Relaxed structures: Pm-3m NbRh3(100) on Fm-3m BaTe(100)

8 cells of NbRh3(100) on 5 of BaTe(100), with [01-1] along [01-3]; the film is strained by +1.7% and +1.7% in the plane and −1.5% along its normal. The learned potential PET-MAD placed the film on the substrate, for up to three pairs of terminations. DFT then relaxed up to 6 Å on each side of the interface, with the rest of the substrate held and the rest of the film rigid, and the same atoms of each slab alone.

The interface (30 Ba, 24 Nb, 72 Rh and 30 Te atoms), relaxed in r2SCAN+rVV10:
156
Lattice="4.9642 9.9285 0 -9.9285 4.9642 0 0 0 43.2" pbc="T T F"
Te -9.924 4.969 6.898
Te -4.959 4.969 6.898
Te 0.005 4.969 6.898
Te -4.959 9.933 6.898
Te 0.005 9.933 6.898
Ba -2.476 2.485 6.978
Ba -7.44 7.449 6.978
Ba -2.476 7.449 6.978
Ba 2.488 7.449 6.978
Ba -2.476 12.414 6.978
Te -2.478 2.489 10.399
Ba -9.922 4.97 10.379
Ba -4.958 4.97 10.379
Ba 0.006 4.97 10.379
Te -7.443 7.453 10.399
Te -2.478 7.453 10.399
Te 2.486 7.453 10.399
Ba -4.958 9.934 10.379
Ba 0.007 9.934 10.379
Te -2.478 12.417 10.399
Te 0 0 13.901
Ba -2.482 2.482 13.901
Te -4.964 4.964 13.901
Te 0 4.964 13.901
Ba -7.446 7.446 13.901
Ba -2.482 7.446 13.901
Ba 2.482 7.446 13.901
Te -4.964 9.928 13.901
Te 0 9.928 13.901
Ba -2.482 12.411 13.901
Ba 0 0 17.411
Te -2.482 2.482 17.411
Ba -4.964 4.964 17.411
Ba 0 4.964 17.411
Te -7.446 7.446 17.411
Te -2.482 7.446 17.411
Te 2.482 7.446 17.411
Ba -4.964 9.928 17.411
Ba 0 9.928 17.411
Te -2.482 12.411 17.411
Te -0.002 0.002 20.808
Ba -2.469 2.49 20.929
Te -4.947 4.965 20.893
Te -0.001 4.984 20.892
Ba -7.442 7.432 20.931
Ba -2.484 7.449 20.91
Ba 2.473 7.463 20.928
Te -4.969 9.909 20.892
Te -0.022 9.932 20.891
Ba -2.5 12.405 20.93
Ba 4.957 9.93 24.219
Ba -4.902 4.817 24.371
Ba 0.144 5.028 24.369
Ba -5.125 9.872 24.371
Ba -0.061 10.086 24.369
Te -2.294 2.512 24.478
Te -7.424 7.253 24.487
Te 2.449 7.639 24.466
Te -2.68 12.387 24.475
Te -2.485 7.465 25.043
Rh -0.68 1.878 26.927
Rh -1.872 5.582 26.944
Rh -8.083 5.669 26.925
Rh -4.378 6.86 26.942
Rh -0.595 8.087 26.944
Rh 3.108 9.281 26.93
Rh -3.099 9.365 26.942
Rh -4.291 13.069 26.928
Rh -3.16 3.086 26.963
Rh 1.901 6.801 26.963
Rh -6.874 8.151 26.963
Rh -1.81 11.861 26.963
Rh 0.62 4.337 27.057
Rh -5.624 4.367 27.056
Rh -5.593 10.613 27.054
Rh 0.652 10.581 27.055
Nb -2.453 1.261 28.695
Nb 1.229 2.477 28.695
Nb -7.483 3.758 28.695
Nb -3.731 4.99 28.688
Nb -0.002 6.23 28.689
Nb 3.726 7.507 28.694
Nb -4.971 8.719 28.687
Nb -1.241 9.958 28.688
Rh -0.002 0.027 28.752
Rh -4.969 2.51 28.829
Rh -1.298 3.76 28.797
Rh 2.478 4.993 28.829
Rh -6.2 6.286 28.795
Rh -2.487 7.475 28.779
Rh 1.226 8.663 28.797
Rh -3.675 11.187 28.796
Rh -0.623 1.88 30.693
Rh -3.105 3.131 30.709
Rh -5.591 4.379 30.694
Rh 0.609 4.37 30.694
Rh -8.08 5.612 30.693
Rh -1.869 5.611 30.693
Rh -4.349 6.857 30.693
Rh 1.857 6.855 30.709
Rh -6.829 8.093 30.709
Rh -0.624 8.092 30.693
Rh -3.104 9.337 30.693
Rh 3.108 9.337 30.693
Rh -5.58 10.579 30.694
Rh 0.618 10.568 30.694
Rh -1.867 11.817 30.709
Rh -4.348 13.067 30.692
Nb -2.488 1.27 32.528
Nb 1.235 2.511 32.528
Nb -7.452 3.752 32.528
Nb -3.729 4.994 32.528
Nb -0.006 6.235 32.528
Nb 3.717 7.476 32.528
Nb -4.97 8.717 32.528
Nb -1.247 9.958 32.528
Rh -0.003 0.027 32.574
Rh -4.967 2.509 32.574
Rh -1.244 3.75 32.574
Rh 2.479 4.991 32.574
Rh -6.208 6.232 32.574
Rh -2.485 7.473 32.574
Rh 1.238 8.714 32.574
Rh -3.726 11.196 32.574
Rh -0.624 1.888 34.495
Rh -3.106 3.129 34.496
Rh -5.588 4.371 34.495
Rh 0.618 4.37 34.496
Rh -8.07 5.611 34.496
Rh -1.865 5.612 34.495
Rh -4.347 6.852 34.496
Rh 1.858 6.853 34.495
Rh -6.83 8.094 34.495
Rh -0.624 8.094 34.496
Rh -3.106 9.335 34.495
Rh 3.1 9.335 34.496
Rh -5.588 10.576 34.496
Rh 0.617 10.576 34.495
Rh -1.865 11.817 34.496
Rh -4.348 13.058 34.495
Nb -2.485 1.268 36.243
Nb 1.238 2.509 36.243
Nb -7.449 3.75 36.243
Nb -3.726 4.991 36.243
Nb -0.003 6.232 36.243
Nb 3.721 7.473 36.243
Nb -4.967 8.714 36.243
Nb -1.244 9.956 36.243
Rh 0 0.029 36.328
Rh -4.964 2.511 36.328
Rh -1.241 3.752 36.328
Rh 2.482 4.993 36.328
Rh -6.205 6.234 36.328
Rh -2.482 7.475 36.328
Rh 1.241 8.716 36.328
Rh -3.723 11.198 36.328

The strained slab of Pm-3m NbRh3(100) alone (24 Nb and 72 Rh atoms), relaxed in r2SCAN+rVV10:
96
Lattice="4.9642 9.9285 0 -9.9285 4.9642 0 0 0 22.4" pbc="T T F"
Rh -0.625 1.892 6.5
Rh -3.107 3.133 6.5
Rh -5.589 4.374 6.5
Rh 0.616 4.374 6.5
Rh -8.071 5.615 6.5
Rh -1.866 5.615 6.5
Rh -4.348 6.856 6.5
Rh 1.857 6.856 6.5
Rh -6.83 8.097 6.5
Rh -0.625 8.097 6.5
Rh -3.107 9.338 6.5
Rh 3.098 9.338 6.5
Rh -5.589 10.579 6.5
Rh 0.616 10.579 6.5
Rh -1.866 11.82 6.5
Rh -4.348 13.061 6.5
Nb -2.487 1.271 8.206
Nb 1.236 2.512 8.206
Nb -7.451 3.753 8.206
Nb -3.728 4.994 8.206
Nb -0.005 6.236 8.206
Nb 3.718 7.476 8.206
Nb -4.97 8.718 8.206
Nb -1.246 9.959 8.206
Rh -0.005 0.03 8.312
Rh -4.969 2.512 8.312
Rh -1.246 3.753 8.312
Rh 2.478 4.995 8.312
Rh -6.21 6.236 8.312
Rh -2.487 7.477 8.312
Rh 1.236 8.718 8.312
Rh -3.728 11.2 8.312
Rh -0.625 1.891 10.207
Rh -3.107 3.133 10.207
Rh -5.589 4.373 10.207
Rh 0.616 4.374 10.207
Rh -8.071 5.615 10.207
Rh -1.866 5.614 10.207
Rh -4.348 6.856 10.207
Rh 1.857 6.856 10.207
Rh -6.83 8.097 10.207
Rh -0.625 8.097 10.207
Rh -3.107 9.338 10.207
Rh 3.098 9.338 10.207
Rh -5.589 10.579 10.207
Rh 0.616 10.579 10.207
Rh -1.866 11.82 10.207
Rh -4.348 13.061 10.207
Nb -2.488 1.273 12.05
Nb 1.235 2.514 12.05
Nb -7.453 3.755 12.05
Nb -3.729 4.996 12.05
Nb -0.006 6.237 12.05
Nb 3.717 7.478 12.05
Nb -4.971 8.719 12.05
Nb -1.247 9.96 12.05
Rh -0.003 0.029 12.096
Rh -4.968 2.511 12.096
Rh -1.244 3.752 12.096
Rh 2.479 4.993 12.096
Rh -6.209 6.234 12.096
Rh -2.485 7.475 12.096
Rh 1.238 8.716 12.096
Rh -3.727 11.198 12.096
Rh -0.625 1.891 14.017
Rh -3.106 3.132 14.018
Rh -5.589 4.373 14.017
Rh 0.617 4.373 14.018
Rh -8.07 5.614 14.018
Rh -1.866 5.614 14.017
Rh -4.347 6.855 14.018
Rh 1.857 6.855 14.017
Rh -6.83 8.096 14.017
Rh -0.624 8.096 14.018
Rh -3.107 9.337 14.017
Rh 3.099 9.337 14.018
Rh -5.588 10.578 14.018
Rh 0.616 10.578 14.017
Rh -1.865 11.819 14.018
Rh -4.348 13.06 14.017
Rh -0.001 0.031 15.849
Nb -2.485 1.27 15.765
Rh -4.965 2.513 15.849
Nb 1.238 2.511 15.765
Nb -7.45 3.752 15.765
Rh -1.242 3.754 15.849
Nb -3.726 4.994 15.765
Rh 2.481 4.995 15.849
Rh -6.206 6.236 15.849
Nb -0.003 6.235 15.765
Rh -2.483 7.477 15.849
Nb 3.72 7.476 15.765
Nb -4.968 8.717 15.765
Rh 1.24 8.718 15.849
Nb -1.244 9.958 15.765
Rh -3.724 11.2 15.849

The interface (30 Ba, 24 Nb, 72 Rh and 30 Te atoms), relaxed in r2SCAN+rVV10:
156
Lattice="4.9642 9.9285 0 -9.9285 4.9642 0 0 0 43.2" pbc="T T F"
Te -9.924 4.969 6.795
Te -4.959 4.969 6.795
Te 0.005 4.969 6.795
Te -4.959 9.933 6.795
Te 0.005 9.933 6.795
Ba -2.476 2.485 6.874
Ba -7.44 7.449 6.874
Ba -2.476 7.449 6.874
Ba 2.488 7.449 6.874
Ba -2.476 12.414 6.874
Te -2.478 2.489 10.296
Ba -9.922 4.97 10.275
Ba -4.958 4.97 10.275
Ba 0.006 4.97 10.275
Te -7.443 7.453 10.296
Te -2.478 7.453 10.296
Te 2.486 7.453 10.296
Ba -4.958 9.934 10.275
Ba 0.007 9.934 10.275
Te -2.478 12.417 10.296
Te 0 0 13.797
Ba -2.482 2.482 13.797
Te -4.964 4.964 13.797
Te 0 4.964 13.797
Ba -7.446 7.446 13.797
Ba -2.482 7.446 13.797
Ba 2.482 7.446 13.797
Te -4.964 9.928 13.797
Te 0 9.928 13.797
Ba -2.482 12.411 13.797
Ba 0 0 17.308
Te -2.482 2.482 17.308
Ba -4.964 4.964 17.308
Ba 0 4.964 17.308
Te -7.446 7.446 17.308
Te -2.482 7.446 17.308
Te 2.482 7.446 17.308
Ba -4.964 9.928 17.308
Ba 0 9.928 17.308
Te -2.482 12.411 17.308
Ba -7.463 7.444 20.734
Te -4.953 4.951 20.765
Te -0.026 4.98 20.776
Ba -2.493 7.431 20.843
Ba 2.486 7.426 20.819
Te -4.953 9.942 20.759
Te 0.005 9.902 20.811
Te 4.937 9.899 20.778
Ba -2.489 2.478 20.866
Ba -2.481 12.41 20.865
Te -7.474 7.503 24.058
Ba -5.084 5.053 24.227
Ba -4.986 9.858 24.2
Ba 0.001 9.868 24.228
Ba -0.003 4.863 24.264
Ba -9.824 5.033 24.264
Te -2.6 2.532 24.643
Te -2.504 12.355 24.564
Te -2.512 7.362 24.663
Te 2.626 7.377 24.854
Rh -3.933 2.568 27.007
Nb -7.601 7.511 26.973
Rh -1.28 7.554 27.023
Rh 2.313 8.866 27.048
Rh -2.636 11.178 26.989
Rh -0.098 3.86 27.134
Rh -8.885 5.089 27.141
Rh -5.147 6.242 27.107
Rh -6.315 9.984 27.075
Nb -1.42 1.386 27.178
Nb -6.437 3.776 27.169
Nb -2.618 5.061 27.16
Nb 1.105 6.333 27.239
Nb -3.823 8.717 27.21
Nb -5.099 12.518 27.171
Nb -0.146 10.044 27.352
Rh -2.03 3.212 28.908
Rh -4.49 4.423 28.919
Rh 1.729 4.43 28.945
Rh -6.976 5.685 28.939
Rh -0.783 5.692 28.948
Rh -3.23 6.895 28.904
Rh 2.981 6.935 28.91
Rh -5.749 8.163 28.912
Rh -2.026 9.387 28.946
Rh 4.178 9.398 28.941
Rh -4.483 10.644 28.915
Rh -0.784 11.913 28.94
Rh -3.261 13.098 28.915
Rh 0.475 1.965 28.954
Rh 0.487 8.15 28.965
Rh 1.742 10.661 28.953
Nb -1.373 1.338 30.906
Rh -3.87 2.588 30.872
Nb -6.347 3.835 30.901
Rh -0.145 3.818 30.864
Rh -8.832 5.062 30.86
Nb -2.64 5.053 30.909
Rh -5.119 6.306 30.855
Nb 1.097 6.285 30.905
Nb -7.593 7.538 30.899
Rh -1.396 7.533 30.878
Nb -3.888 8.784 30.899
Rh 2.346 8.78 30.878
Rh -6.351 10.016 30.86
Nb -0.15 10.026 30.925
Rh -2.64 11.266 30.872
Nb -5.113 12.502 30.908
Rh 0.471 1.956 32.755
Rh -2.01 3.198 32.756
Rh -4.493 4.438 32.755
Rh 1.714 4.439 32.756
Rh -6.974 5.68 32.756
Rh -0.77 5.679 32.755
Rh -3.251 6.921 32.756
Rh 2.953 6.92 32.755
Rh -5.734 8.162 32.755
Rh 0.473 8.162 32.756
Rh -2.011 9.403 32.755
Rh 4.196 9.403 32.756
Rh -4.492 10.644 32.756
Rh 1.712 10.644 32.755
Rh -0.768 11.885 32.756
Rh -3.252 13.126 32.755
Nb -1.388 1.338 34.716
Rh -3.872 2.576 34.662
Nb -6.352 3.82 34.716
Rh -0.149 3.817 34.662
Rh -8.836 5.058 34.662
Nb -2.629 5.061 34.716
Rh -5.113 6.299 34.662
Nb 1.095 6.302 34.716
Nb -7.593 7.543 34.716
Rh -1.39 7.54 34.662
Nb -3.87 8.784 34.716
Rh 2.333 8.781 34.662
Rh -6.354 10.022 34.662
Nb -0.147 10.025 34.716
Rh -2.631 11.264 34.662
Nb -5.111 12.507 34.716
Rh 0.476 1.954 36.426
Rh -2.009 3.197 36.426
Rh -4.488 4.436 36.426
Rh 1.714 4.439 36.426
Rh -6.973 5.68 36.426
Rh -0.765 5.677 36.426
Rh -3.25 6.921 36.426
Rh 2.958 6.918 36.426
Rh -5.729 8.159 36.426
Rh 0.473 8.162 36.426
Rh -2.006 9.4 36.426
Rh 4.196 9.403 36.426
Rh -4.491 10.644 36.426
Rh 1.717 10.641 36.426
Rh -0.768 11.885 36.426
Rh -3.247 13.123 36.426

The strained slab of Pm-3m NbRh3(100) alone (24 Nb and 72 Rh atoms), relaxed in r2SCAN+rVV10:
96
Lattice="4.9642 9.9285 0 -9.9285 4.9642 0 0 0 22.4" pbc="T T F"
Rh -3.875 2.572 6.495
Rh -0.151 3.813 6.495
Rh -8.839 5.054 6.495
Rh -5.115 6.295 6.495
Rh -1.392 7.536 6.495
Rh 2.331 8.777 6.495
Rh -6.357 10.018 6.495
Rh -2.633 11.259 6.495
Nb -1.391 1.328 6.638
Nb -6.356 3.81 6.638
Nb -2.632 5.051 6.638
Nb 1.091 6.292 6.638
Nb -7.597 7.534 6.638
Nb -3.873 8.775 6.638
Nb -0.15 10.016 6.638
Nb -5.114 12.498 6.638
Rh 0.47 1.95 8.354
Rh -2.012 3.191 8.354
Rh -4.495 4.432 8.354
Rh 1.711 4.432 8.354
Rh -6.977 5.673 8.354
Rh -0.771 5.673 8.354
Rh -3.253 6.914 8.354
Rh 2.952 6.914 8.354
Rh -5.736 8.155 8.354
Rh 0.47 8.155 8.354
Rh -2.013 9.396 8.354
Rh 4.193 9.396 8.354
Rh -4.494 10.637 8.354
Rh 1.711 10.637 8.354
Rh -0.771 11.878 8.354
Rh -3.254 13.12 8.354
Nb -1.392 1.33 10.331
Rh -3.874 2.57 10.291
Nb -6.356 3.812 10.331
Rh -0.151 3.811 10.291
Rh -8.838 5.053 10.291
Nb -2.633 5.053 10.331
Rh -5.115 6.293 10.291
Nb 1.09 6.294 10.331
Nb -7.597 7.535 10.331
Rh -1.392 7.535 10.291
Nb -3.874 8.776 10.331
Rh 2.332 8.776 10.291
Rh -6.356 10.017 10.291
Nb -0.151 10.017 10.331
Rh -2.633 11.258 10.291
Nb -5.115 12.499 10.331
Rh 0.469 1.95 12.177
Rh -2.012 3.191 12.178
Rh -4.495 4.432 12.177
Rh 1.711 4.432 12.178
Rh -6.976 5.673 12.178
Rh -0.772 5.673 12.177
Rh -3.253 6.914 12.178
Rh 2.951 6.914 12.177
Rh -5.737 8.155 12.177
Rh 0.47 8.155 12.178
Rh -2.013 9.396 12.177
Rh 4.193 9.397 12.178
Rh -4.494 10.638 12.178
Rh 1.71 10.637 12.177
Rh -0.771 11.879 12.178
Rh -3.254 13.119 12.177
Nb -1.39 1.331 14.138
Rh -3.874 2.569 14.084
Nb -6.354 3.813 14.138
Rh -0.151 3.811 14.084
Rh -8.839 5.052 14.084
Nb -2.631 5.054 14.138
Rh -5.116 6.293 14.084
Nb 1.092 6.295 14.138
Nb -7.595 7.536 14.138
Rh -1.392 7.534 14.084
Nb -3.872 8.777 14.138
Rh 2.331 8.775 14.084
Rh -6.357 10.016 14.084
Nb -0.149 10.018 14.138
Rh -2.633 11.257 14.084
Nb -5.113 12.5 14.138
Rh 0.474 1.947 15.848
Rh -2.011 3.191 15.848
Rh -4.491 4.429 15.848
Rh 1.712 4.432 15.848
Rh -6.976 5.673 15.848
Rh -0.767 5.67 15.848
Rh -3.253 6.914 15.848
Rh 2.956 6.911 15.848
Rh -5.732 8.152 15.848
Rh 0.471 8.155 15.848
Rh -2.009 9.393 15.848
Rh 4.194 9.396 15.848
Rh -4.494 10.637 15.848
Rh 1.715 10.635 15.848
Rh -0.77 11.878 15.848
Rh -3.249 13.117 15.848
